Relaxed point defects in GaIn4Na5Mg10Te20 (I-4)

Each is one defect in a periodic cell, named by the atoms that it adds and removes. Nearby atoms may have rearranged, and its site needn't be the most stable one. Unless it was free, the lattice is the bulk crystal's, which may come from another functional.

Te in place of one Mg atom (Ga2In8Mg19Na10Te41, charge +2), relaxed in r2SCAN+rVV10:
80
Lattice="0 0 12.3506 15.0519 0 0 0 15.0519 0" pbc="T T T"
In 6.034 12.014 0.008
Na 10.552 13.509 0.053
Te 2.023 0.642 1.507
Te 6.927 2.233 1.533
Te 5.102 6.831 1.536
Te 13.021 14.359 1.508
Te 0.843 5.327 1.619
Te 14.188 9.739 1.577
Te 3.894 11.265 1.635
Te 11.159 3.752 1.688
Te 9.906 8.337 1.657
Te 8.159 12.713 1.667
Mg 1.376 2.935 2.922
Mg 12.109 1.465 3.019
Mg 13.574 12.056 3.015
Mg 2.937 13.508 3.012
Mg 10.618 6.092 3.087
Mg 15.026 7.563 3.089
Te 6.011 4.542 3.16
Mg 9.066 10.527 3.161
Mg 7.573 14.965 3.17
Mg 4.489 9.095 3.26
Te 5.168 14.44 4.45
Te 9.89 0.621 4.492
Te 14.266 2.365 4.549
Te 11.307 11.429 4.528
Te 0.776 12.676 4.534
Te 12.854 6.678 4.612
Te 2.178 8.39 4.594
Te 6.856 9.575 4.642
Te 3.614 3.603 4.651
Te 8.335 5.549 4.8
Na 5.994 12.068 6.114
Na 9.114 2.93 6.174
In 13.547 4.495 6.198
Na 12.069 9.09 6.218
In 1.487 10.571 6.209
In 10.568 13.544 6.181
Na 15.028 15.026 6.175
In 4.529 1.388 6.254
Na 2.962 6.097 6.302
Ga 7.489 7.643 6.264
Te 5.479 6.855 7.711
Te 9.586 8.22 7.688
Te 2.344 0.769 7.83
Te 6.691 2.212 7.772
Te 11.421 3.767 7.844
Te 3.648 11.302 7.813
Te 8.375 12.845 7.751
Te 12.678 14.272 7.84
Te 0.619 5.171 7.869
Te 14.429 9.863 7.879
Mg 6.047 4.534 9.185
Mg 10.523 6.034 9.192
Mg 4.55 9.062 9.197
Mg 9.001 10.54 9.199
Mg 12.076 1.484 9.335
Mg 1.474 2.955 9.33
Mg 15.034 7.519 9.259
Mg 13.544 12.082 9.334
Mg 2.998 13.55 9.342
Mg 7.534 15.029 9.26
Te 3.771 3.868 10.669
Te 8.305 5.187 10.68
Te 12.712 6.897 10.679
Te 2.332 8.177 10.664
Te 6.739 9.886 10.706
Te 11.274 11.165 10.686
Te 9.736 0.84 10.761
Te 0.68 13.02 10.821
Te 5.334 14.181 10.756
Te 14.367 2.046 10.856
In 2.895 5.97 12.233
Na 4.422 1.479 12.329
In 9.148 3.086 12.261
Na 13.506 4.526 12.309
Na 7.615 7.56 12.321
In 12.026 9.042 12.32
Na 1.511 10.554 12.306
Ga 15.034 15.037 12.332

Te in place of one Mg atom (Ga2In8Mg19Na10Te41, charge +1, atomic moments summing to 0.6 μB), relaxed in r2SCAN+rVV10:
80
Lattice="0 0 12.3506 15.0519 0 0 0 15.0519 0" pbc="T T T"
In 9.026 3.022 0.028
In 6.02 12.018 0.007
Na 10.521 13.521 0.049
Na 4.533 1.523 0.108
Te 2.012 0.645 1.457
Te 5.084 6.961 1.478
Te 13.012 14.35 1.5
Te 11.188 3.739 1.64
Te 0.845 5.329 1.607
Te 9.948 8.331 1.648
Te 14.225 9.748 1.573
Te 3.86 11.31 1.627
Te 6.911 2.348 1.729
Te 8.152 12.682 1.668
Mg 1.307 2.901 2.905
Mg 12.069 1.464 3.009
Mg 13.573 12.055 3.017
Mg 2.932 13.553 3.015
Mg 10.712 6.079 3.058
Mg 0.03 7.575 3.091
Mg 7.55 15.013 3.079
Mg 4.499 9.141 3.235
Mg 9.071 10.507 3.161
Te 5.82 5.045 3.498
Te 5.184 14.401 4.445
Te 9.873 0.568 4.475
Te 11.318 11.396 4.543
Te 0.775 12.682 4.539
Te 14.215 2.327 4.554
Te 3.461 3.503 4.609
Te 12.92 6.692 4.617
Te 2.222 8.387 4.62
Te 8.471 5.608 4.746
Te 6.873 9.572 4.654
Na 9.065 2.935 6.067
Na 5.997 12.061 6.131
In 4.508 1.397 6.187
In 13.555 4.481 6.195
Na 2.977 5.993 6.247
Ga 7.57 7.607 6.239
In 1.497 10.574 6.21
In 10.562 13.524 6.178
Na 15.045 15.03 6.205
Na 12.035 9.047 6.26
Te 5.507 6.818 7.646
Te 6.675 2.211 7.726
Te 2.372 0.735 7.837
Te 11.384 3.767 7.796
Te 9.574 8.243 7.775
Te 3.651 11.282 7.836
Te 8.374 12.848 7.773
Te 12.665 14.279 7.835
Te 0.62 5.154 7.88
Te 14.426 9.862 7.865
Mg 6.057 4.525 9.174
Mg 10.5 6.007 9.211
Mg 15.035 7.511 9.239
Mg 4.574 9.003 9.158
Mg 7.528 0.008 9.258
Mg 12.037 1.504 9.321
Mg 1.504 2.928 9.321
Mg 8.99 10.559 9.25
Mg 13.535 12.084 9.314
Mg 3.012 13.543 9.365
Te 2.348 8.131 10.624
Te 3.791 3.831 10.681
Te 8.305 5.127 10.695
Te 12.718 6.894 10.668
Te 6.716 9.868 10.724
Te 11.291 11.176 10.703
Te 9.723 0.856 10.767
Te 14.363 2.023 10.814
Te 0.671 12.995 10.807
Te 5.333 14.209 10.78
In 2.917 5.944 12.229
Na 13.531 4.506 12.274
Na 7.665 7.519 12.307
In 12.057 9.043 12.317
Na 1.534 10.514 12.252
Ga 15.022 15.02 12.307

Na in place of one Te atom (Ga2In8Mg20Na11Te39, charge +1), relaxed in r2SCAN+rVV10:
80
Lattice="0 0 12.3506 15.0519 0 0 0 15.0519 0" pbc="T T T"
In 11.99 9.08 0.011
Na 1.714 10.598 0.048
In 6.835 12.282 0.261
Na 10.09 13.455 0.372
Te 6.774 2.638 1.443
Te 12.932 14.301 1.394
Te 1.984 0.651 1.513
Te 14.229 9.712 1.545
Te 4.216 11.429 1.532
Te 11.183 3.694 1.575
Te 0.838 5.291 1.557
Te 5.09 6.864 1.605
Te 9.863 8.266 1.692
Mg 12.122 1.439 2.91
Mg 13.587 12.043 2.927
Mg 2.967 13.455 2.909
Mg 1.448 2.97 2.99
Mg 10.54 5.944 3.033
Mg 4.385 9.144 3.044
Mg 5.941 4.726 3.109
Mg 15.045 7.497 3.065
Na 7.994 12.255 3.311
Mg 7.182 0.823 3.393
Te 9.781 0.374 4.155
Te 11.061 11.479 4.224
Mg 9.476 9.135 4.324
Te 14.222 2.36 4.504
Te 3.775 3.549 4.471
Te 0.77 12.67 4.489
Te 5.216 14.33 4.475
Te 8.174 5.542 4.62
Te 12.788 6.672 4.552
Te 2.167 8.402 4.595
Te 6.728 9.576 4.656
Na 9.273 2.939 5.823
Na 12.377 9.302 5.999
In 10.522 13.501 6.14
Na 0.078 0.019 6.153
In 4.515 1.456 6.188
In 13.533 4.499 6.171
Na 3.016 5.951 6.15
Ga 7.362 7.509 6.201
In 1.46 10.574 6.214
Na 5.91 11.994 6.34
Te 9.639 8.334 7.326
Te 6.82 2.245 7.555
Te 8.385 12.869 7.748
Te 12.676 14.27 7.713
Te 11.384 3.737 7.783
Te 0.609 5.21 7.828
Te 5.432 6.847 7.769
Te 2.424 0.756 7.863
Te 3.554 11.27 7.905
Te 14.416 9.933 7.956
Mg 10.51 6.097 8.997
Mg 6.082 4.466 9.132
Mg 7.49 0.078 9.219
Mg 9.023 10.505 9.151
Mg 12.024 1.443 9.311
Mg 1.499 2.984 9.299
Mg 15.02 7.538 9.274
Mg 4.596 9.088 9.325
Mg 13.462 12.146 9.406
Mg 3.082 13.566 9.439
Te 3.778 3.894 10.646
Te 8.351 5.235 10.572
Te 12.616 6.97 10.618
Te 2.303 8.17 10.679
Te 6.82 9.991 10.696
Te 9.724 0.785 10.786
Te 14.354 2.013 10.778
Te 11.182 11.266 10.804
Te 0.678 13.002 10.825
Te 5.449 14.128 10.761
In 9.073 3.085 12.209
Na 13.518 4.556 12.187
Na 4.428 1.428 12.267
In 3.01 6.023 12.298
Na 7.488 7.569 12.293
Ga 15.026 15.027 12.311

Na in place of one Te atom (Ga2In8Mg20Na11Te39, charge +3), relaxed in r2SCAN+rVV10:
80
Lattice="0 0 12.3506 15.0519 0 0 0 15.0519 0" pbc="T T T"
In 11.965 9.077 0.028
Ga 0 15.029 0.009
Na 4.554 1.525 0.105
Na 1.7 10.517 0.257
Na 10.43 13.574 0.28
Te 2.036 0.709 1.485
Te 11.218 3.735 1.522
Te 0.849 5.263 1.496
Te 5.134 6.775 1.526
Te 13.027 14.375 1.544
Te 14.179 9.682 1.582
Te 4.335 11.446 1.629
Te 6.908 2.416 1.732
Te 9.847 8.3 1.715
Mg 13.622 12.026 2.941
Mg 3.013 13.616 2.921
Mg 12.133 1.55 2.965
Mg 1.426 2.99 2.99
Mg 10.556 5.957 3.018
Mg 15.042 7.44 3.027
Mg 4.523 8.972 3.05
Mg 5.976 4.664 3.064
Na 8.105 12.705 4.142
Te 9.837 0.444 4.258
Mg 7.157 1.264 4.267
Mg 9.484 9.25 4.305
Te 11.127 11.541 4.265
Te 3.779 3.509 4.432
Te 0.868 12.621 4.417
Te 12.813 6.644 4.548
Te 2.196 8.428 4.491
Te 5.227 14.308 4.545
Te 14.233 2.434 4.55
Te 8.181 5.536 4.582
Te 6.738 9.627 4.687
Na 9.55 3.112 5.85
Na 12.399 9.266 5.935
Na 2.939 5.934 5.999
Na 15.024 15.003 5.963
Ga 7.385 7.503 6.146
In 4.309 1.395 6.179
In 13.598 4.556 6.249
In 1.443 10.531 6.179
In 10.741 13.605 6.179
Na 5.777 11.958 6.453
Te 6.811 2.176 7.28
Te 9.649 8.29 7.31
Te 5.405 6.722 7.603
Te 8.437 12.846 7.564
Te 2.195 0.793 7.806
Te 11.5 3.777 7.923
Te 0.683 5.282 7.879
Te 14.393 9.925 7.92
Te 12.796 14.293 7.856
Te 3.453 11.218 7.987
Mg 7.609 0.051 8.991
Mg 6.106 4.411 9.02
Mg 9.153 10.548 8.986
Mg 10.481 6.092 9.07
Mg 4.436 8.858 9.118
Mg 1.475 3.029 9.345
Mg 15.018 7.581 9.312
Mg 2.803 13.596 9.31
Mg 12.026 1.454 9.407
Mg 13.51 12.089 9.466
Te 6.816 9.758 10.395
Te 5.302 14.322 10.491
Te 3.849 3.811 10.602
Te 8.293 5.148 10.578
Te 12.598 7.013 10.622
Te 9.641 0.787 10.762
Te 14.375 1.987 10.829
Te 2.305 8.179 10.752
Te 11.159 11.262 10.797
Te 0.681 12.914 10.983
In 5.615 11.865 11.609
Na 13.526 4.583 12.115
In 3.026 5.942 12.241
In 9.021 3.053 12.315
Na 7.551 7.5 12.31

Na in place of one Te atom (Ga2In8Mg20Na11Te39, charge -1), relaxed in r2SCAN+rVV10:
80
Lattice="0 0 12.3506 15.0519 0 0 0 15.0519 0" pbc="T T T"
Na 10.495 13.528 0.016
Na 13.443 4.523 0.149
Ga 14.98 0 0.21
Na 1.75 10.368 0.281
Te 14.111 9.766 1.544
Te 2.063 0.654 1.603
Te 6.955 2.13 1.551
Te 0.896 5.377 1.605
Te 5.227 6.715 1.636
Te 9.814 8.318 1.612
Te 11.061 3.603 1.727
Te 8.139 12.782 1.664
Te 12.88 14.441 1.678
Te 4.1 11.352 1.791
Mg 1.52 3.038 2.987
Mg 6.085 4.422 2.998
Mg 10.46 6.023 3.075
Mg 14.975 7.579 3.067
Mg 4.562 8.993 3.143
Mg 9.001 10.586 3.132
Mg 13.436 12.043 3.074
Mg 2.909 13.444 3.053
Mg 7.715 14.991 3.246
Mg 11.889 1.441 3.358
Te 5.17 14.482 4.431
Te 14.267 2.455 4.478
Te 3.812 3.664 4.518
Te 8.146 5.525 4.609
Te 12.786 6.663 4.564
Te 2.161 8.412 4.562
Te 11.218 11.421 4.562
Te 0.694 12.692 4.555
Te 6.843 9.535 4.673
Te 9.802 0.538 5.032
Na 0.69 0.354 5.931
Na 5.494 11.896 5.901
In 4.689 1.546 6.115
Na 9.11 3.234 6.159
In 13.592 4.54 6.2
Na 3.039 6.047 6.209
Ga 7.496 7.533 6.217
Na 11.907 9.051 6.203
In 1.353 10.527 6.194
In 10.823 13.159 6.909
Te 5.448 6.937 7.782
Te 9.476 8.209 7.802
Te 7.66 12.746 7.772
Mg 8.773 0.193 7.872
Te 6.742 2.203 7.891
Te 11.568 3.671 7.892
Te 0.695 5.163 7.889
Te 14.31 9.8 7.911
Te 13.737 14.223 7.885
Te 3.291 11.484 7.997
Te 2.792 0.821 8.148
Mg 1.357 13.542 8.73
Na 5.254 13.975 9.117
Mg 6.067 4.597 9.241
Mg 10.543 5.976 9.186
Mg 8.629 10.593 9.225
Mg 12.522 1.322 9.279
Mg 15.035 7.486 9.306
Mg 4.525 9.204 9.295
Mg 1.606 3.009 9.464
Mg 13.542 12.005 9.562
Te 9.994 0.752 10.416
Te 11.108 11.159 10.59
Te 8.382 5.09 10.719
Te 12.702 6.866 10.73
Te 2.326 8.13 10.686
Te 3.895 3.804 10.854
Te 6.509 10.143 10.93
Te 14.521 2.102 11.039
Te 0.598 12.842 11.293
Na 4.605 1.03 12.242
In 9.105 2.82 12.192
Na 7.489 7.617 12.161
In 5.804 12.812 12.163
In 3.095 6.024 12.348
In 11.915 9.068 12.292

Na in place of one Te atom (Ga2In8Mg20Na11Te39, charge +2, atomic moments summing to 0.4 μB), relaxed in r2SCAN+rVV10:
80
Lattice="0 0 12.3506 15.0519 0 0 0 15.0519 0" pbc="T T T"
In 12.005 9.057 0.023
Na 1.689 10.59 0.088
Na 10.266 13.493 0.329
Te 6.785 2.659 1.443
Te 12.981 14.323 1.442
Te 1.992 0.68 1.509
Te 11.197 3.699 1.578
Te 0.833 5.282 1.557
Te 5.089 6.852 1.587
Te 14.226 9.703 1.571
Te 4.2 11.415 1.635
Te 9.871 8.267 1.7
Mg 12.127 1.459 2.933
Mg 13.587 12.036 2.94
Mg 1.45 2.984 3.012
Mg 10.556 5.943 3.038
Mg 2.962 13.548 2.953
Mg 5.953 4.74 3.118
Mg 15.039 7.475 3.07
Mg 4.432 9.06 3.107
Mg 7.166 0.95 3.487
Na 7.903 12.352 3.492
Te 9.769 0.364 4.132
Te 11.036 11.493 4.192
Mg 9.488 9.129 4.329
Te 14.229 2.37 4.522
Te 3.795 3.545 4.472
Te 0.782 12.666 4.486
Te 5.237 14.347 4.488
Te 8.188 5.55 4.621
Te 12.792 6.667 4.564
Te 2.166 8.395 4.594
Te 6.739 9.585 4.69
Na 9.316 2.955 5.812
Na 12.407 9.325 5.949
Na 0.07 0.015 6.144
Na 3.012 5.942 6.147
In 10.543 13.507 6.122
In 4.522 1.474 6.209
In 13.543 4.503 6.188
Ga 7.393 7.505 6.214
In 1.45 10.565 6.207
Na 5.875 12.006 6.368
Te 9.675 8.326 7.32
Te 6.846 2.25 7.543
Te 5.446 6.817 7.747
Te 8.387 12.857 7.716
Te 12.681 14.264 7.715
Te 11.398 3.731 7.796
Te 0.618 5.227 7.836
Te 2.41 0.778 7.851
Te 3.534 11.262 7.913
Te 14.41 9.934 7.951
Mg 10.537 6.09 9.002
Mg 6.096 4.458 9.141
Mg 9.089 10.515 9.099
Mg 7.563 0.079 9.17
Mg 12.032 1.438 9.311
Mg 1.492 3.002 9.299
Mg 15.019 7.546 9.277
Mg 4.519 9.024 9.258
Mg 13.467 12.141 9.404
Mg 2.986 13.563 9.388
Te 3.779 3.904 10.634
Te 8.369 5.231 10.562
Te 12.631 6.964 10.626
Te 6.838 9.847 10.595
Te 2.287 8.183 10.707
Te 5.397 14.214 10.67
Te 9.728 0.786 10.797
Te 14.36 2.007 10.773
Te 11.188 11.245 10.812
Te 0.669 12.985 10.86
In 9.088 3.099 12.219
Na 13.52 4.546 12.181
Na 4.424 1.484 12.309
In 2.995 6.014 12.297
Na 7.524 7.498 12.349
In 6.384 12.091 12.258
Ga 15.035 15.039 12.314

Mg in place of one Te atom (Ga2In8Mg21Na10Te39, charge +2), relaxed in r2SCAN+rVV10:
80
Lattice="0 0 12.3506 15.0519 0 0 0 15.0519 0" pbc="T T T"
Na 7.545 7.448 0.012
In 12.032 9.022 0.042
Ga 0.013 0.1 0.064
In 8.948 3.061 0.052
Na 13.497 4.54 0.094
In 3.015 6.055 0.08
Na 1.579 10.514 0.083
Na 10.599 13.419 0.24
Te 2.23 0.724 1.315
Te 6.672 2.236 1.437
Te 3.954 11.417 1.647
Te 13.056 14.479 1.626
Te 11.069 3.78 1.71
Te 0.875 5.339 1.7
Te 5.17 6.742 1.694
Te 9.882 8.313 1.667
Te 14.173 9.804 1.666
Te 8.069 12.783 1.688
Mg 7.513 0.092 3.037
Mg 1.577 2.939 2.975
Mg 2.935 13.626 2.989
Mg 12.025 1.575 3.119
Mg 5.969 4.439 3.079
Mg 15.035 7.575 3.123
Mg 4.619 9.101 3.076
Mg 8.956 10.523 3.085
Mg 13.601 12.15 3.085
Mg 10.498 6.066 3.215
Te 14.315 2.388 4.489
Te 2.263 8.517 4.524
Te 11.236 11.455 4.488
Te 5.179 14.466 4.47
Te 9.728 0.816 4.621
Te 3.772 3.595 4.61
Te 8.153 5.399 4.616
Te 12.836 6.72 4.618
Te 6.882 9.509 4.67
Te 0.77 12.929 4.656
Na 5.944 12.015 5.874
In 10.559 13.637 6.02
In 13.606 4.521 6.144
Na 2.987 6.062 6.118
Ga 7.52 7.431 6.146
In 1.436 10.643 6.058
In 4.494 1.436 6.202
Na 12.113 9.145 6.267
Na 14.975 0.228 6.421
Na 8.875 3.145 6.433
Te 9.594 8.123 7.618
Te 5.467 6.806 7.665
Te 11.478 3.762 7.799
Te 0.667 5.237 7.824
Te 8.278 12.744 7.811
Te 14.538 9.946 7.911
Te 3.72 11.325 7.935
Te 12.528 14.269 7.876
Te 2.439 0.82 8.036
Te 6.513 2.083 8.073
Mg 8.224 0.186 8.996
Mg 2.279 13.381 9.085
Mg 10.602 6.016 9.197
Mg 9.003 10.297 9.239
Mg 6.006 4.6 9.299
Mg 0.038 7.529 9.284
Mg 4.587 8.887 9.294
Mg 12.115 1.57 9.38
Mg 1.517 3.116 9.415
Mg 13.387 12.064 9.361
Mg 5.97 12.248 9.413
Te 8.37 5.144 10.648
Te 12.775 6.913 10.716
Te 2.336 8.167 10.736
Te 11.188 11.119 10.741
Te 3.774 3.917 10.815
Te 6.703 9.942 10.805
Te 14.402 2.106 10.868
Te 9.933 0.846 10.964
Te 0.435 12.944 11.005
Na 4.652 1.1 11.612
In 5.858 12.626 12.245

Mg in place of one Te atom (Ga2In8Mg21Na10Te39, charge +4), relaxed in r2SCAN+rVV10:
80
Lattice="0 0 12.3506 15.0519 0 0 0 15.0519 0" pbc="T T T"
Na 4.627 1.519 0.135
In 11.942 9.149 0.084
Na 1.545 10.483 0.162
Na 10.339 13.575 0.744
Te 2.075 0.703 1.424
Te 11.292 3.815 1.539
Te 0.885 5.234 1.509
Te 5.152 6.782 1.532
Te 4.322 11.403 1.528
Te 13.097 14.43 1.555
Te 6.972 2.51 1.686
Te 14.157 9.668 1.679
Te 9.814 8.334 1.75
Mg 13.613 12.073 2.941
Mg 2.924 13.622 2.912
Mg 12.225 1.625 2.958
Mg 1.436 2.942 2.978
Mg 10.654 6.035 3.037
Mg 6.024 4.695 3.089
Mg -0.001 7.392 3.054
Mg 4.441 8.877 3.118
Mg 6.224 11.995 3.465
Mg 7.272 1.144 4.068
Te 11.025 11.638 4.091
Te 9.922 0.523 4.19
Mg 9.401 9.395 4.288
Te 3.853 3.421 4.375
Te 0.877 12.569 4.446
Te 5.223 14.311 4.506
Te 14.3 2.44 4.595
Te 8.231 5.614 4.566
Te 12.861 6.643 4.626
Te 2.161 8.38 4.583
Te 6.615 9.671 4.815
Na 12.572 9.455 5.593
Na 9.649 3.161 5.726
Na 2.927 5.814 5.967
Na 15.025 14.969 5.952
In 10.671 13.613 6.059
In 4.396 1.555 6.341
In 13.625 4.536 6.307
Ga 7.542 7.381 6.328
In 1.396 10.499 6.253
Na 5.86 12.131 6.754
Te 6.932 2.169 7.314
Te 9.757 8.376 7.296
Te 5.421 6.68 7.583
Te 8.523 12.888 7.664
Te 2.219 0.796 7.781
Te 12.755 14.261 7.764
Te 11.493 3.758 7.934
Te 0.704 5.292 7.929
Te 14.292 9.91 7.922
Te 3.437 11.199 8.029
Mg 7.753 0.083 9.09
Mg 6.165 4.381 9.053
Mg 10.559 6.11 9.069
Mg 4.446 8.818 9.104
Mg 9.263 10.608 9.062
Mg 15.005 7.599 9.333
Mg 2.793 13.608 9.306
Mg 12.039 1.393 9.377
Mg 1.5 3.029 9.364
Mg 13.443 12.124 9.454
Te 6.868 9.69 10.346
Te 5.324 14.346 10.454
Te 3.892 3.787 10.608
Te 8.363 5.15 10.554
Te 12.598 7.081 10.678
Te 14.384 1.985 10.791
Te 2.334 8.156 10.755
Te 9.752 0.723 10.912
Te 0.667 12.923 10.939
Te 11.149 11.396 10.956
In 5.674 11.853 11.423
Na 13.574 4.597 12.069
In 3.05 5.913 12.247
In 9.141 3.076 12.304
Na 7.586 7.447 12.319
Ga 0.016 15.04 12.318

Mg in place of one Te atom (Ga2In8Mg21Na10Te39, charge +3, atomic moments summing to 0.4 μB), relaxed in r2SCAN+rVV10:
80
Lattice="0 0 12.3506 15.0519 0 0 0 15.0519 0" pbc="T T T"
Na 7.57 7.354 0.046
In 12.045 9 0.037
Na 1.486 10.509 0.042
Ga 15.043 0.125 0.068
In 8.962 3.086 0.05
Na 13.509 4.542 0.103
In 2.991 6.049 0.079
In 6.016 12.124 0.127
Na 10.681 13.451 0.188
Te 2.211 0.739 1.325
Te 6.688 2.28 1.452
Te 9.881 8.31 1.648
Te 11.072 3.81 1.71
Te 0.873 5.33 1.713
Te 5.16 6.737 1.673
Te 14.154 9.793 1.689
Te 3.858 11.365 1.683
Te 8.174 12.807 1.715
Te 13.064 14.502 1.659
Mg 7.483 0.138 3.047
Mg 1.574 2.946 3.002
Mg 2.927 13.678 3.007
Mg 12.019 1.611 3.121
Mg 5.968 4.466 3.103
Mg 15.013 7.555 3.125
Mg 4.611 9.035 3.112
Mg 9.009 10.488 3.113
Mg 13.613 12.16 3.078
Mg 10.501 6.083 3.225
Te 14.308 2.393 4.494
Te 2.249 8.493 4.528
Te 11.265 11.448 4.498
Te 5.178 14.474 4.465
Te 9.717 0.826 4.609
Te 3.775 3.601 4.619
Te 8.153 5.428 4.621
Te 12.823 6.735 4.638
Te 6.886 9.525 4.651
Te 0.774 12.94 4.661
Na 5.936 12.024 5.844
In 1.405 10.629 6.023
In 10.601 13.658 5.978
In 13.594 4.524 6.14
Na 2.993 6.051 6.136
Ga 7.523 7.458 6.14
In 4.493 1.445 6.209
Na 12.127 9.148 6.301
Na 14.966 0.246 6.433
Na 8.851 3.162 6.42
Te 9.59 8.144 7.619
Te 5.471 6.835 7.659
Te 11.461 3.761 7.783
Te 0.659 5.233 7.81
Te 8.275 12.767 7.8
Te 14.558 9.96 7.923
Te 3.714 11.333 7.938
Te 12.511 14.286 7.882
Te 2.443 0.818 8.038
Te 6.507 2.081 8.08
Mg 8.311 0.244 8.925
Mg 2.193 13.371 9.033
Mg 10.609 6.019 9.177
Mg 9.093 10.354 9.193
Mg 6.011 4.613 9.269
Mg 0.023 7.513 9.264
Mg 4.484 8.868 9.264
Mg 6.014 12.121 9.314
Mg 13.385 12.078 9.347
Mg 12.112 1.596 9.387
Mg 1.498 3.112 9.394
Te 8.378 5.133 10.611
Te 12.774 6.899 10.707
Te 3.755 3.974 10.755
Te 2.292 8.169 10.753
Te 6.733 9.856 10.753
Te 11.214 11.118 10.755
Te 14.397 2.122 10.868
Te 9.934 0.863 10.973
Te 0.408 12.965 11.011
Na 4.598 1.267 11.732

Mg in place of one Te atom (Ga2In8Mg21Na10Te39, charge +1, atomic moments summing to 0.4 μB), relaxed in r2SCAN+rVV10:
80
Lattice="0 0 12.3506 15.0519 0 0 0 15.0519 0" pbc="T T T"
Ga 0.04 0.056 0.05
Na 13.492 4.51 0.031
In 11.997 9.023 0.019
In 8.955 3.046 0.051
In 3.05 6.022 0.056
Na 1.62 10.473 0.074
In 5.753 12.788 0.081
Na 10.559 13.462 0.233
Te 2.221 0.689 1.365
Te 6.724 2.243 1.513
Te 0.871 5.315 1.635
Te 5.216 6.743 1.644
Te 9.835 8.29 1.62
Te 14.18 9.752 1.608
Te 13.075 14.43 1.588
Te 11.089 3.772 1.691
Te 3.914 11.338 1.766
Te 8.093 12.757 1.767
Mg 1.587 2.952 2.967
Mg 13.613 12.088 3.045
Mg 2.918 13.574 3.045
Mg 7.571 0.073 3.092
Mg 12.077 1.548 3.07
Mg 6.005 4.477 3.095
Mg 15.011 7.53 3.094
Mg 4.573 9.018 3.137
Mg 8.992 10.495 3.113
Mg 10.471 6.056 3.184
Te 14.33 2.394 4.485
Te 2.208 8.411 4.547
Te 11.295 11.394 4.467
Te 5.175 14.507 4.467
Te 9.847 0.743 4.582
Te 3.769 3.659 4.581
Te 12.811 6.694 4.606
Te 0.743 12.83 4.648
Te 8.171 5.412 4.669
Te 6.877 9.487 4.671
Na 5.992 12.043 5.85
In 1.441 10.571 6.1
In 10.588 13.553 6.057
In 4.505 1.502 6.183
In 13.596 4.509 6.158
Na 3.023 6.057 6.218
Ga 7.527 7.455 6.191
Na 15.001 0.158 6.338
Na 9.017 3.065 6.321
Na 12.065 9.1 6.274
Te 5.48 6.871 7.737
Te 9.556 8.18 7.706
Te 8.323 12.822 7.732
Te 11.492 3.762 7.85
Te 0.658 5.221 7.846
Te 3.702 11.342 7.832
Te 6.587 2.23 7.911
Te 14.483 9.895 7.908
Te 12.607 14.245 7.86
Te 2.416 0.859 7.955
Mg 7.826 0.117 9.134
Mg 2.478 13.461 9.115
Mg 10.554 6.018 9.215
Mg 8.965 10.454 9.232
Mg 5.993 4.604 9.3
Mg 0.022 7.521 9.294
Mg 4.594 9.018 9.287
Mg 12.068 1.489 9.367
Mg 1.503 3.083 9.423
Mg 13.458 12.061 9.367
Mg 5.88 12.559 9.446
Te 8.336 5.163 10.695
Te 12.744 6.906 10.709
Te 2.363 8.132 10.701
Te 11.211 11.158 10.736
Te 3.784 3.845 10.824
Te 6.641 10.199 10.796
Te 9.804 0.829 10.888
Te 14.379 2.049 10.857
Te 0.559 12.934 10.969
Na 4.7 1.039 11.772
Na 7.482 7.626 12.209

Mg in place of one Te atom (Ga2In8Mg21Na10Te39, charge -1, atomic moments summing to 0.3 μB), loosely relaxed in r2SCAN+rVV10:
80
Lattice="0 0 12.3506 15.0519 0 0 0 15.0519 0" pbc="T T T"
In 8.957 2.966 0
Na 10.762 13.595 0.267
Na 3.757 1.276 0.552
Te 6.725 2.274 1.542
Te 13.412 14.523 1.458
Te 11.096 3.711 1.644
Te 0.843 5.363 1.581
Te 5.169 6.706 1.629
Te 9.901 8.321 1.629
Te 14.211 9.822 1.569
Te 3.935 11.233 1.642
Te 8.182 12.727 1.629
Mg 0.963 0.328 2.381
Mg 7.575 0.05 3.001
Mg 12.22 1.499 2.979
Mg 0.007 7.59 3.044
Mg 13.645 12.184 2.995
Mg 3.173 13.531 3.048
Mg 1.654 3.132 3.063
Mg 6.11 4.522 3.102
Mg 10.548 6.039 3.109
Mg 9.03 10.51 3.122
Mg 4.553 8.964 3.151
Te 9.931 0.661 4.387
Te 11.31 11.486 4.439
Te 14.394 2.427 4.507
Te 12.87 6.636 4.511
Te 2.191 8.441 4.548
Te 0.902 12.737 4.51
Te 5.349 14.434 4.545
Te 3.905 3.712 4.606
Te 8.255 5.491 4.643
Te 6.875 9.512 4.655
Na 9.053 2.979 6.07
Na 11.978 9.034 6.054
Na 5.999 11.974 6.113
In 10.496 13.585 6.107
Na 0.025 0.023 6.232
In 4.559 1.504 6.182
In 13.502 4.48 6.222
Na 3.032 6.101 6.19
Ga 7.546 7.49 6.209
In 1.382 10.555 6.232
Te 5.517 6.79 7.746
Te 9.582 8.226 7.712
Te 2.44 0.792 7.819
Te 6.729 2.197 7.804
Te 11.305 3.82 7.842
Te 0.653 5.257 7.788
Te 14.284 9.732 7.845
Te 3.645 11.212 7.769
Te 8.344 12.879 7.757
Te 12.621 14.271 7.754
Mg 4.556 9.002 9.189
Mg 9.03 10.571 9.186
Mg 13.483 12.031 9.221
Mg 11.978 1.501 9.257
Mg 1.486 3.036 9.25
Mg 5.988 4.449 9.288
Mg 10.47 6.054 9.274
Mg 15.028 7.483 9.314
Mg 3.026 13.488 9.257
Mg 7.457 15.038 9.361
Te 14.323 2.068 10.582
Te 0.656 12.944 10.558
Te 2.352 8.125 10.676
Te 6.74 9.956 10.657
Te 11.261 11.239 10.747
Te 9.735 0.772 10.807
Te 3.734 3.713 10.83
Te 8.269 5.15 10.75
Te 12.707 6.865 10.766
Te 5.188 14.312 10.889
Ga 0.742 0.228 11.981
Na 1.545 10.618 12.217
Na 13.53 4.377 12.311
In 3.032 5.972 12.322
Na 7.504 7.592 12.332
In 12.038 9.074 12.338
In 6.015 12.07 12.332
